Relaxed structures from a DFT study of interstitial H in amorphous Ga-Zn oxide (Ga:Zn = 1:1)

They can include metastable forms and reference structures, such as a clean host or a free molecule. Learned potentials proposed many of the starting structures, and made any amorphous part.

A periodic cell (Ga36HO90Zn36, charge +1), relaxed in r2SCAN:
163
Lattice="12.7133 0 0 0 12.7133 0 0 0 12.7133" pbc="T T T"
O 2.915 1.511 0.123
Ga 11.523 7.272 0.11
Zn 3.647 9.066 0.067
Zn 2.658 12.182 0.123
Ga 6.929 9.322 0.227
O 9.645 3.551 0.418
Ga 4.435 6.085 0.368
O 5.246 9.866 0.611
O 8.036 10.738 0.583
O 12.472 9.06 0.689
Zn 5.01 1.814 0.845
Ga 1.41 2.353 0.813
O 2.979 5.022 0.8
O 0.385 6.448 0.831
O 5.797 12.648 1.001
O 7.006 2.558 1.053
Zn 12.375 12.32 1.081
Ga 7.701 12.485 1.131
O 7.5 7.945 1.298
O 10.739 11.357 1.441
O 0.083 1.353 1.515
Ga 6.355 4.207 1.468
O 2.988 8.107 1.627
Zn 9.285 8.318 1.715
Zn 9.561 4.9 1.764
Zn 1.153 7.939 1.802
O 10.467 6.674 1.89
Ga 4.998 11.17 1.913
O 3.173 11.386 1.858
O 5.121 6.36 2.122
O 4.8 3.348 2.187
Ga 11.754 9.853 2.307
O 1.761 3.139 2.438
O 7.597 4.954 2.624
O 0.262 11.152 2.61
Ga 3.129 4.29 2.71
Zn 6.927 6.837 2.731
O 8.229 0.013 2.842
Ga 3.809 7.323 3.052
O 10.044 9.465 3.082
Zn 9.859 11.777 3.232
O 12.601 8.312 3.297
O 6.06 10.771 3.322
Ga 1.915 11.318 3.275
Zn 0.758 1.617 3.407
O 9.914 4.017 3.468
Ga 11.491 6.807 3.461
O 2.756 5.908 3.584
O 12.5 5.313 3.759
Ga 5.161 2.49 3.873
O 4.955 0.711 4.002
Zn 6.696 12.49 4.04
O 1.875 0.227 4.082
Ga 8.223 3.803 4.145
O 4.538 8.413 4.302
O 2.026 9.771 4.314
Ga 11.485 3.938 4.399
O 7.576 7.657 4.441
Zn 6.331 9.234 4.38
O 6.864 2.642 4.483
O 3.774 3.511 4.488
O 12.196 2.318 4.633
Zn 9.476 8.609 4.754
Zn 1.372 5.604 4.87
O 10.574 12.19 4.943
O 10.718 7.173 5.093
Zn 3.408 0.334 5.183
Zn 0.475 8.892 5.157
Ga 3.525 9.615 5.31
Zn 10.866 1.239 5.569
O 9.212 2.433 5.728
O 8.16 4.926 5.653
O 3.889 11.297 5.854
Ga 7.443 6.587 5.973
O 7.074 12.398 6.023
Zn 7.502 1.596 6.147
O 0.901 7.088 6.134
Ga 3.066 3.348 6.162
O 1.476 4.189 6.173
O 11.195 4.51 6.25
O 6.275 9.603 6.319
O 9.491 9.754 6.258
Zn 11.116 10.963 6.298
Zn 11.622 6.426 6.628
O 3.094 1.577 6.725
Ga 9.466 3.983 6.689
O 5.675 6.62 6.74
O 12.665 9.888 6.709
Zn 8.082 10.943 6.771
Zn 5.505 11.466 6.805
O 3.475 8.566 6.896
Zn 0.003 3.376 7.141
Ga 5.322 8.403 7.319
O 11.525 1.866 7.382
O 4.396 3.855 7.384
Ga 2.149 7.393 7.449
O 8.37 7.003 7.468
O 6.862 2.159 7.902
Zn 9.098 8.679 7.904
Ga 4.907 5.47 8.002
Zn 4.992 2.135 8.1
O 10.87 11.821 8.136
Zn 0.998 10.338 8.233
Zn 2.239 1.1 8.375
O 8.984 4.074 8.434
O 3.151 6.136 8.489
O 11.695 6.303 8.608
O 8.136 10.252 8.607
Ga 10.88 0.863 8.742
O 5.178 11.082 8.669
O 1.298 8.297 8.825
O 1.027 3.678 8.891
Zn 7.896 5.718 8.866
O 2.03 11.834 8.869
O 5.628 8.531 9.094
Ga 8.118 2.587 9.166
Ga 12.199 7.961 9.235
O 10.598 8.861 9.164
O 4.066 1.006 9.304
O 9.116 1.032 9.434
O 6.027 5.497 9.49
Ga 10.836 10.647 9.527
Ga 3.787 11.838 9.539
Ga 2.364 4.733 9.579
Ga 6.603 10.14 9.601
Ga 10.734 5.4 10.014
O 12.624 10.472 10.099
O 11.982 1.009 10.192
Ga 0.16 2.681 10.245
O 9.117 6.282 10.186
O 1.724 1.528 10.308
O 11.237 3.624 10.26
O 3.707 3.76 10.38
Zn 5.86 7.26 10.52
Zn 2.622 7.627 10.537
Zn 0.691 12.414 10.483
O 6.933 11.685 10.686
Ga 8.57 12.495 10.732
O 7.599 3.173 10.813
O 1.698 5.916 10.884
Ga 3.46 1.956 10.951
Zn 5.713 3.868 10.966
O 9.938 11.309 10.952
H 0.454 7.152 11.128
Zn 8.951 7.887 11.086
O 12.534 7.905 11.091
O 7.163 8.735 11.164
O 3.87 11.818 11.359
O 2.262 9.219 11.516
O 5.221 1.898 11.607
Zn 5.604 12.652 11.636
O 4.309 7.301 11.703
O 11.209 5.764 11.802
Ga 0.561 9.811 11.805
O 0.608 3.529 12.233
Zn 11.267 3.86 12.254
O 0.836 11.646 12.317
O 8.458 0.702 12.371
Ga 8.265 2.566 12.443
O 10.032 8.494 12.529
O 5.855 4.993 12.591
Ga 1.374 5.254 12.608
Zn 9.879 10.494 12.686

A periodic cell (Ga36HO90Zn36, charge +1), relaxed in HSE06:
163
Lattice="12.7133 0 0 0 12.7133 0 0 0 12.7133" pbc="T T T"
O 2.908 1.519 0.115
Ga 11.529 7.274 0.11
Zn 3.648 9.037 0.09
Zn 2.663 12.19 0.123
Ga 6.923 9.318 0.236
O 9.645 3.543 0.412
Ga 4.437 6.072 0.376
O 5.245 9.865 0.609
O 8.03 10.733 0.575
O 12.466 9.064 0.678
Zn 5.011 1.809 0.84
Ga 1.409 2.356 0.813
O 2.977 5.025 0.806
O 0.39 6.452 0.82
O 7.006 2.555 1.042
O 5.799 12.641 0.996
Zn 12.376 12.321 1.083
Ga 7.698 12.477 1.125
O 7.502 7.946 1.307
O 10.74 11.354 1.442
O 0.087 1.355 1.512
Ga 6.359 4.194 1.47
O 2.981 8.108 1.655
Zn 9.292 8.299 1.716
Zn 9.563 4.881 1.773
Zn 1.145 7.94 1.797
O 10.473 6.66 1.896
Ga 4.996 11.167 1.906
O 3.176 11.392 1.86
O 5.118 6.362 2.123
O 4.808 3.344 2.191
Ga 11.752 9.852 2.301
O 1.772 3.134 2.433
O 7.594 4.942 2.624
O 0.269 11.138 2.595
Ga 3.135 4.282 2.713
Zn 6.929 6.824 2.729
O 8.221 0.004 2.832
Ga 3.808 7.31 3.061
O 10.056 9.448 3.073
Zn 9.868 11.807 3.228
O 12.6 8.313 3.293
O 6.049 10.761 3.315
Ga 1.913 11.317 3.269
Zn 0.755 1.62 3.404
O 9.907 4.008 3.479
Ga 11.491 6.814 3.463
O 2.768 5.892 3.593
O 12.49 5.32 3.772
Ga 5.167 2.491 3.876
O 4.956 0.72 4
Zn 6.686 12.476 4.035
O 1.869 0.221 4.075
Ga 8.219 3.806 4.156
O 4.527 8.404 4.309
O 2.034 9.777 4.31
Ga 11.477 3.945 4.403
O 7.568 7.654 4.444
Zn 6.314 9.228 4.385
O 6.863 2.649 4.49
O 3.782 3.506 4.488
O 12.192 2.331 4.624
Zn 9.482 8.611 4.753
Zn 1.372 5.6 4.871
O 10.597 12.201 4.935
O 10.724 7.177 5.093
Zn 3.402 0.333 5.173
Zn 0.489 8.896 5.154
Ga 3.523 9.614 5.309
Zn 10.873 1.25 5.567
O 9.208 2.436 5.734
O 8.158 4.933 5.655
O 3.889 11.295 5.843
Ga 7.439 6.591 5.975
O 7.071 12.393 6.017
O 0.912 7.088 6.139
Zn 7.5 1.592 6.151
Ga 3.074 3.35 6.159
O 1.483 4.178 6.168
O 9.491 9.765 6.247
O 11.186 4.51 6.253
O 6.264 9.601 6.323
Zn 11.117 10.973 6.303
Zn 11.633 6.421 6.624
O 3.105 1.584 6.721
Ga 9.459 3.983 6.688
O 5.674 6.627 6.75
O 12.687 9.918 6.689
Zn 8.076 10.938 6.771
Zn 5.497 11.461 6.8
O 3.476 8.567 6.895
Zn 0.002 3.384 7.142
Ga 5.318 8.406 7.325
O 11.533 1.864 7.386
O 4.401 3.864 7.376
O 8.355 7.015 7.468
Ga 2.154 7.397 7.453
O 6.856 2.131 7.911
Zn 9.109 8.687 7.896
Ga 4.906 5.474 8.003
Zn 4.985 2.14 8.09
O 10.877 11.83 8.146
Zn 1 10.345 8.229
Zn 2.244 1.092 8.368
O 8.96 4.059 8.422
O 3.148 6.129 8.479
O 11.699 6.311 8.612
O 8.124 10.246 8.601
Ga 10.882 0.869 8.743
O 5.175 11.102 8.671
O 1.304 8.3 8.824
O 1.029 3.689 8.894
Zn 7.906 5.718 8.864
O 2.034 11.84 8.869
O 5.614 8.553 9.098
O 10.639 8.885 9.107
Ga 8.111 2.575 9.164
Ga 12.21 7.964 9.233
O 4.061 1.015 9.304
O 9.12 1.031 9.438
O 6.026 5.513 9.485
Ga 10.852 10.652 9.528
Ga 3.785 11.851 9.539
Ga 2.366 4.737 9.581
Ga 6.596 10.154 9.588
Ga 10.754 5.417 10.022
O 12.633 10.477 10.109
O 11.985 1.023 10.187
Ga 0.163 2.688 10.237
O 9.133 6.282 10.179
O 1.723 1.539 10.301
O 11.252 3.643 10.26
O 3.706 3.76 10.373
Zn 5.834 7.273 10.518
Zn 0.691 12.426 10.486
Zn 2.599 7.635 10.557
O 6.938 11.683 10.681
Ga 8.575 12.489 10.73
O 7.597 3.157 10.812
Ga 3.455 1.96 10.947
O 1.701 5.913 10.887
O 9.937 11.3 10.945
Zn 5.715 3.864 10.975
H 0.441 7.139 11.126
O 12.535 7.898 11.084
Zn 8.907 7.832 11.154
O 7.149 8.712 11.184
O 3.869 11.829 11.352
O 2.26 9.22 11.541
O 5.211 1.897 11.606
Zn 5.604 12.651 11.63
O 4.295 7.289 11.718
O 11.204 5.769 11.811
Ga 0.568 9.826 11.812
O 0.612 3.535 12.242
Zn 11.267 3.861 12.248
O 0.84 11.656 12.316
O 8.456 0.695 12.368
Ga 8.268 2.557 12.44
O 10.033 8.483 12.539
O 5.854 4.987 12.602
Ga 1.378 5.253 12.61
Zn 9.873 10.492 12.685

A periodic cell (Ga36HO90Zn36, charge -1), relaxed in r2SCAN:
163
Lattice="12.7133 0 0 0 12.7133 0 0 0 12.7133" pbc="T T T"
Zn 3.682 8.988 0.046
O 2.918 1.528 0.121
Zn 2.651 12.161 0.123
Ga 6.901 9.458 0.308
O 9.666 3.592 0.436
Ga 4.413 6.039 0.36
O 8.036 10.851 0.634
O 12.452 9.097 0.673
O 5.193 9.912 0.685
Zn 4.956 1.815 0.828
Ga 1.392 2.349 0.797
O 2.923 5.018 0.817
O 0.328 6.462 0.762
O 5.792 12.681 1.032
O 7.045 2.51 1.107
Zn 12.337 12.303 1.075
Ga 7.705 12.59 1.184
O 7.479 8.061 1.359
O 10.711 11.325 1.401
O 0.081 1.33 1.505
Ga 6.332 4.138 1.512
O 2.94 8.132 1.644
Zn 9.32 8.257 1.723
Zn 9.544 4.874 1.835
Zn 1.103 7.932 1.761
O 3.153 11.454 1.886
Ga 4.97 11.222 1.97
O 5.104 6.353 2.11
O 10.316 6.616 2.087
O 4.772 3.289 2.212
Ga 11.729 9.843 2.29
O 1.723 3.128 2.43
O 0.229 11.145 2.628
Ga 3.096 4.274 2.707
O 7.55 4.917 2.666
Zn 6.922 6.827 2.69
O 8.221 0.049 2.909
Ga 3.792 7.326 3.034
O 10.027 9.484 3.092
Zn 9.831 11.725 3.221
O 12.588 8.306 3.287
Ga 1.889 11.304 3.281
Zn 0.743 1.597 3.402
O 6.042 10.787 3.368
O 9.889 3.902 3.49
Ga 11.467 6.813 3.501
O 2.758 5.897 3.584
O 12.484 5.313 3.767
Ga 5.111 2.448 3.909
O 1.847 0.209 4.09
O 4.922 0.67 4.051
Zn 6.691 12.487 4.11
Ga 8.201 3.739 4.184
O 4.546 8.399 4.287
O 2.075 9.76 4.305
Ga 11.475 3.932 4.404
O 7.584 7.649 4.407
Zn 6.336 9.219 4.386
O 6.813 2.611 4.537
O 3.707 3.47 4.472
O 12.187 2.309 4.626
Zn 9.466 8.611 4.762
Zn 1.368 5.628 4.867
O 10.556 12.201 4.92
Zn 0.494 8.911 5.135
Zn 3.359 0.28 5.227
O 10.757 7.226 5.151
Ga 3.558 9.591 5.336
Zn 10.845 1.239 5.562
O 8.158 4.908 5.649
O 9.18 2.432 5.768
Ga 7.439 6.577 5.931
O 3.903 11.273 5.911
O 0.948 7.129 6.113
O 7.053 12.395 6.097
Zn 7.48 1.591 6.225
Ga 3.004 3.299 6.151
O 1.454 4.216 6.168
O 11.189 4.529 6.239
O 9.487 9.775 6.242
O 6.283 9.57 6.334
Zn 11.112 10.971 6.284
Zn 11.666 6.451 6.642
O 0.04 10.028 6.609
O 2.863 1.543 6.664
Ga 9.47 4 6.704
O 5.675 6.587 6.672
Zn 8.099 10.942 6.817
O 3.545 8.544 6.923
Zn 5.514 11.398 6.883
Zn 0.006 3.389 7.145
O 4.44 3.754 7.26
O 11.503 1.908 7.361
O 8.362 7.017 7.405
Ga 2.203 7.375 7.446
Ga 5.391 8.351 7.382
Ga 4.937 5.384 7.896
Zn 9.134 8.643 7.931
O 6.928 2.212 7.982
O 10.824 11.885 8.1
Zn 0.998 10.35 8.216
Zn 5.072 2.232 8.26
O 3.165 6.006 8.327
Zn 2.254 1.063 8.375
O 9.055 4.14 8.464
O 11.835 6.272 8.578
O 8.198 10.242 8.629
Ga 10.904 0.904 8.736
O 5.195 10.929 8.742
O 1.336 8.302 8.794
O 1.055 3.647 8.875
Zn 7.881 5.812 8.891
O 10.803 8.957 8.858
O 2.101 11.809 8.851
O 5.852 8.38 9.119
Ga 8.201 2.663 9.219
O 4.113 0.962 9.252
Ga 12.243 7.928 9.274
O 6.055 5.303 9.352
O 9.181 1.105 9.492
Ga 2.428 4.698 9.513
Ga 10.851 10.672 9.469
Ga 3.827 11.793 9.55
Ga 6.704 10.119 9.692
Ga 10.753 5.417 9.906
O 9.289 6.519 9.937
O 12.655 10.629 10.028
O 12.01 1.052 10.182
O 11.252 3.645 10.23
O 3.774 3.664 10.238
O 1.76 1.512 10.305
Ga 0.189 2.708 10.256
Zn 0.713 12.451 10.474
O 6.978 11.845 10.589
Zn 5.963 7.255 10.688
Zn 2.16 7.675 10.671
Ga 8.64 12.543 10.767
Ga 3.501 1.899 10.93
O 7.657 3.23 10.864
Zn 5.745 3.892 10.905
O 1.798 5.815 10.851
O 9.97 11.298 10.94
O 12.603 8.124 11.055
O 7.15 9.059 11.24
Zn 8.591 7.515 11.415
O 3.89 11.914 11.368
H 7.21 6.511 11.539
O 2.293 9.345 11.526
O 5.25 1.901 11.603
O 11.189 5.813 11.703
Ga 0.536 9.863 11.743
Zn 5.66 12.663 11.651
O 4.302 7.295 11.758
O 0.589 3.521 12.211
Zn 11.242 3.94 12.207
O 0.822 11.68 12.32
O 8.531 0.741 12.416
Ga 8.289 2.593 12.482
Ga 11.646 7.401 12.517
O 9.965 8.397 12.519
O 5.728 4.818 12.642
Ga 1.345 5.268 12.562
Zn 9.818 10.412 12.65

A periodic cell (Ga36HO90Zn36, charge -1), relaxed in HSE06:
163
Lattice="12.7133 0 0 0 12.7133 0 0 0 12.7133" pbc="T T T"
O 2.908 1.535 0.113
Zn 3.686 8.963 0.062
Zn 2.654 12.17 0.125
Ga 6.904 9.448 0.304
O 9.666 3.589 0.426
Ga 4.423 6.031 0.375
O 8.035 10.84 0.631
O 0.337 6.472 0.75
O 12.453 9.104 0.664
O 5.199 9.91 0.673
Zn 4.956 1.811 0.825
Ga 1.391 2.355 0.797
O 2.927 5.022 0.824
O 5.795 12.675 1.027
O 7.048 2.507 1.099
Zn 12.343 12.302 1.076
Ga 7.703 12.577 1.176
O 7.481 8.053 1.352
O 10.716 11.325 1.405
O 0.084 1.334 1.501
Ga 6.337 4.126 1.512
O 2.937 8.134 1.669
Zn 9.325 8.236 1.715
Zn 9.545 4.85 1.847
Zn 1.099 7.937 1.758
O 3.158 11.454 1.887
Ga 4.971 11.213 1.955
O 5.103 6.354 2.121
O 10.306 6.596 2.108
O 4.781 3.285 2.216
Ga 11.728 9.841 2.284
O 1.736 3.124 2.425
O 0.238 11.132 2.614
Ga 3.103 4.268 2.707
O 7.546 4.908 2.665
Zn 6.925 6.821 2.688
O 8.211 0.033 2.899
Ga 3.789 7.315 3.043
O 10.036 9.468 3.078
Zn 9.839 11.747 3.216
O 12.584 8.305 3.283
Ga 1.889 11.302 3.275
Zn 0.741 1.6 3.398
O 6.027 10.775 3.359
O 9.877 3.886 3.505
Ga 11.464 6.819 3.505
O 2.765 5.884 3.589
O 12.469 5.317 3.782
Ga 5.12 2.451 3.911
O 1.845 0.204 4.08
O 4.924 0.681 4.051
Zn 6.678 12.47 4.102
Ga 8.188 3.752 4.189
O 4.529 8.392 4.297
O 2.073 9.771 4.312
Ga 11.464 3.935 4.412
O 7.574 7.646 4.413
Zn 6.316 9.212 4.393
O 6.814 2.621 4.543
O 3.719 3.47 4.471
O 12.182 2.319 4.616
Zn 9.47 8.613 4.756
Zn 1.366 5.62 4.865
O 10.581 12.206 4.911
Zn 0.499 8.91 5.136
Zn 3.356 0.282 5.217
O 10.764 7.234 5.153
Ga 3.552 9.592 5.339
Zn 10.852 1.246 5.561
O 8.158 4.914 5.651
O 9.18 2.424 5.787
Ga 7.435 6.58 5.937
O 3.901 11.272 5.903
Ga 3.013 3.302 6.145
O 0.958 7.124 6.115
O 7.047 12.387 6.087
Zn 7.479 1.583 6.226
O 1.46 4.203 6.16
O 11.178 4.526 6.246
O 9.481 9.781 6.233
O 6.271 9.569 6.338
Zn 11.107 10.978 6.289
Zn 11.672 6.445 6.638
O 0.04 10.033 6.606
O 2.888 1.551 6.665
Ga 9.46 3.994 6.704
O 5.673 6.592 6.681
Zn 8.085 10.932 6.814
O 3.542 8.545 6.923
Zn 5.503 11.395 6.885
Zn 0.008 3.393 7.149
O 4.435 3.769 7.259
O 11.525 1.895 7.366
O 8.347 7.026 7.41
Ga 2.205 7.377 7.448
Ga 5.385 8.353 7.387
Ga 4.935 5.391 7.902
Zn 9.133 8.654 7.925
O 6.913 2.175 7.989
O 10.828 11.89 8.11
Zn 5.057 2.236 8.247
Zn 0.997 10.361 8.211
O 3.162 6.009 8.328
Zn 2.262 1.053 8.368
O 9.026 4.115 8.452
O 11.838 6.292 8.581
O 8.18 10.24 8.623
Ga 10.904 0.908 8.738
O 1.335 8.305 8.788
O 5.194 10.948 8.75
O 1.054 3.665 8.882
Zn 7.893 5.8 8.892
O 10.803 8.97 8.858
O 2.104 11.813 8.851
O 5.826 8.396 9.124
Ga 8.184 2.645 9.215
O 4.108 0.967 9.257
O 6.055 5.303 9.347
Ga 12.242 7.947 9.267
O 9.183 1.102 9.492
Ga 2.432 4.704 9.518
Ga 10.859 10.679 9.474
Ga 3.825 11.802 9.554
Ga 6.697 10.123 9.692
Ga 10.78 5.436 9.918
O 9.301 6.505 9.939
O 12.659 10.633 10.031
O 12.011 1.066 10.178
Ga 0.191 2.717 10.25
O 3.772 3.664 10.232
O 11.265 3.663 10.228
O 1.756 1.525 10.297
Zn 0.708 12.462 10.477
O 6.982 11.843 10.595
Zn 5.953 7.269 10.691
Zn 2.138 7.684 10.661
Ga 8.641 12.541 10.766
Ga 3.494 1.905 10.926
O 7.649 3.203 10.861
Zn 5.747 3.898 10.912
O 1.816 5.817 10.861
O 9.967 11.297 10.936
O 12.607 8.136 11.045
O 7.151 9.057 11.236
Zn 8.6 7.516 11.407
O 3.887 11.922 11.365
H 7.213 6.496 11.524
O 2.292 9.336 11.545
O 5.237 1.903 11.604
Zn 5.657 12.67 11.642
O 11.205 5.822 11.706
Ga 0.546 9.871 11.744
O 4.313 7.288 11.784
O 0.594 3.53 12.218
Zn 11.243 3.946 12.202
O 0.825 11.685 12.315
O 8.529 0.734 12.415
Ga 8.292 2.584 12.479
Ga 11.661 7.412 12.506
O 9.976 8.393 12.522
Ga 1.355 5.271 12.566
O 5.736 4.819 12.653
Zn 9.818 10.417 12.651

A periodic cell (Ga36HO90Zn36, charge -1), relaxed in r2SCAN:
163
Lattice="12.7133 0 0 0 12.7133 0 0 0 12.7133" pbc="T T T"
Zn 3.647 8.98 0.047
O 2.929 1.503 0.137
Zn 2.633 12.142 0.144
Ga 6.925 9.328 0.247
O 9.681 3.582 0.404
Ga 4.488 6.054 0.413
O 5.228 9.869 0.605
O 8.012 10.771 0.552
O 0.505 6.461 0.737
O 12.483 9.108 0.7
Ga 1.417 2.345 0.81
O 3.03 4.968 0.795
Zn 4.989 1.799 0.853
O 5.781 12.645 1.017
O 7.054 2.515 1.075
Zn 12.337 12.339 1.085
Ga 7.694 12.502 1.142
O 7.533 7.957 1.301
O 10.705 11.385 1.413
O 0.072 1.371 1.516
Ga 6.403 4.159 1.48
O 10.616 6.668 1.643
Zn 9.376 8.226 1.633
O 2.962 8.165 1.681
Zn 9.657 4.964 1.754
Zn 1.123 7.917 1.832
Ga 4.959 11.156 1.913
O 3.139 11.398 1.9
O 4.827 3.325 2.188
O 5.125 6.375 2.17
Ga 11.74 9.849 2.292
O 1.762 3.133 2.438
O 7.618 4.956 2.618
O 0.202 11.193 2.633
Ga 3.136 4.285 2.697
Zn 6.953 6.845 2.731
O 8.204 12.711 2.862
O 10.003 9.492 3.039
Ga 3.785 7.334 3.07
O 12.531 8.305 3.221
Zn 9.817 11.692 3.226
O 6.024 10.77 3.323
Ga 1.852 11.287 3.315
Zn 0.741 1.619 3.408
O 9.921 3.938 3.411
Ga 11.304 6.898 3.535
O 2.738 5.896 3.561
O 12.399 5.424 3.796
H 9.672 6.804 3.819
Ga 5.168 2.49 3.884
O 4.944 0.718 4.029
O 1.847 0.223 4.085
Ga 8.24 3.81 4.124
Zn 6.672 12.475 4.056
Ga 11.473 3.977 4.382
O 4.456 8.426 4.354
Zn 6.258 9.24 4.393
O 1.903 9.757 4.379
O 6.869 2.66 4.487
O 3.777 3.515 4.471
O 7.476 7.68 4.455
O 12.187 2.354 4.632
Zn 9.541 8.527 4.724
Zn 1.336 5.641 4.842
O 10.524 12.211 4.927
Zn 3.38 0.324 5.184
Zn 0.273 8.802 5.233
O 11.242 7.681 5.395
Ga 3.406 9.607 5.358
Zn 10.84 1.253 5.534
O 8.177 4.945 5.627
O 9.202 2.463 5.737
O 3.864 11.29 5.853
Ga 7.424 6.594 5.953
O 7.029 12.426 6.049
Ga 3.053 3.339 6.14
O 1.455 4.161 6.101
Zn 7.494 1.617 6.159
O 11.182 4.569 6.235
O 1.035 7.056 6.172
O 9.44 9.775 6.171
O 6.277 9.629 6.325
Zn 11.096 10.974 6.27
O 3.023 1.576 6.699
Ga 9.47 4.017 6.69
Zn 11.748 6.44 6.72
O 5.669 6.621 6.713
O 12.702 10.04 6.702
Zn 8.056 10.949 6.751
Zn 5.468 11.45 6.828
O 3.492 8.614 6.977
Zn 0.011 3.352 7.089
O 4.454 3.818 7.3
Ga 5.336 8.412 7.31
O 11.492 1.891 7.351
O 8.388 7.01 7.429
Ga 2.203 7.391 7.513
Zn 9.14 8.697 7.824
O 6.896 2.216 7.925
Ga 4.932 5.441 7.954
O 10.777 11.85 8.102
Zn 5.028 2.183 8.17
Zn 0.974 10.346 8.264
Zn 2.264 1.079 8.373
O 9.012 4.127 8.444
O 3.177 6.032 8.378
O 8.167 10.256 8.588
Ga 10.88 0.877 8.719
O 11.708 6.269 8.662
O 5.181 11.008 8.696
O 1.063 3.639 8.847
O 1.241 8.282 8.82
Zn 7.875 5.784 8.86
O 2.072 11.827 8.867
O 5.768 8.473 9.053
O 10.603 8.872 9.116
Ga 8.159 2.635 9.184
O 4.111 0.969 9.277
Ga 12.16 7.912 9.363
O 9.136 1.076 9.454
Ga 2.444 4.676 9.511
O 6.021 5.486 9.466
Ga 10.826 10.661 9.486
Ga 6.66 10.11 9.615
Ga 3.805 11.803 9.552
Ga 10.704 5.357 9.987
O 12.017 1.021 10.136
O 12.617 10.589 10.053
Ga 0.184 2.688 10.223
O 11.231 3.583 10.241
O 9.101 6.279 10.197
O 1.759 1.521 10.307
O 3.797 3.661 10.261
Zn 5.742 7.275 10.525
Zn 0.71 12.43 10.475
O 6.948 11.719 10.644
Zn 1.967 7.668 10.721
Ga 8.587 12.517 10.731
O 7.626 3.192 10.835
O 1.843 5.787 10.845
Ga 3.5 1.891 10.946
O 9.945 11.328 10.929
Zn 5.732 3.858 10.963
Zn 8.937 7.904 11.069
O 12.597 8.075 11.126
O 7.152 8.778 11.169
O 3.865 11.896 11.37
O 2.269 9.343 11.523
O 5.25 1.882 11.623
O 11.297 5.772 11.699
Zn 5.635 12.629 11.659
O 4.358 7.305 11.826
Ga 0.5 9.845 11.792
O 0.632 3.505 12.211
Zn 11.303 3.902 12.234
O 0.806 11.689 12.321
O 8.475 0.709 12.378
Ga 8.308 2.574 12.458
O 10.054 8.536 12.452
O 5.889 4.946 12.615
Ga 1.439 5.229 12.555
Ga 11.658 7.303 12.686
Zn 9.865 10.493 12.666
